Relaxed crystal structures

MnRhSb6 (C2/m), relaxed in r2SCAN:
{"group": "C2/m", "cell": {"a": 13.258, "b": 9.393, "c": 9.424, "beta": 134.74}, "sites": [["Mn", "4e", 0.25, 0.25, 0], ["Rh", "4f", 0.25, 0.25, 0.5], ["Sb", "4i", 0.1522, 0, 0.8052], ["Sb", "4i", 0.1639, 0, 0.5109], ["Sb", "8j", -0.0029, 0.3462, 0.6553], ["Sb", "8j", 0.1534, 0.1587, 0.1576]]}
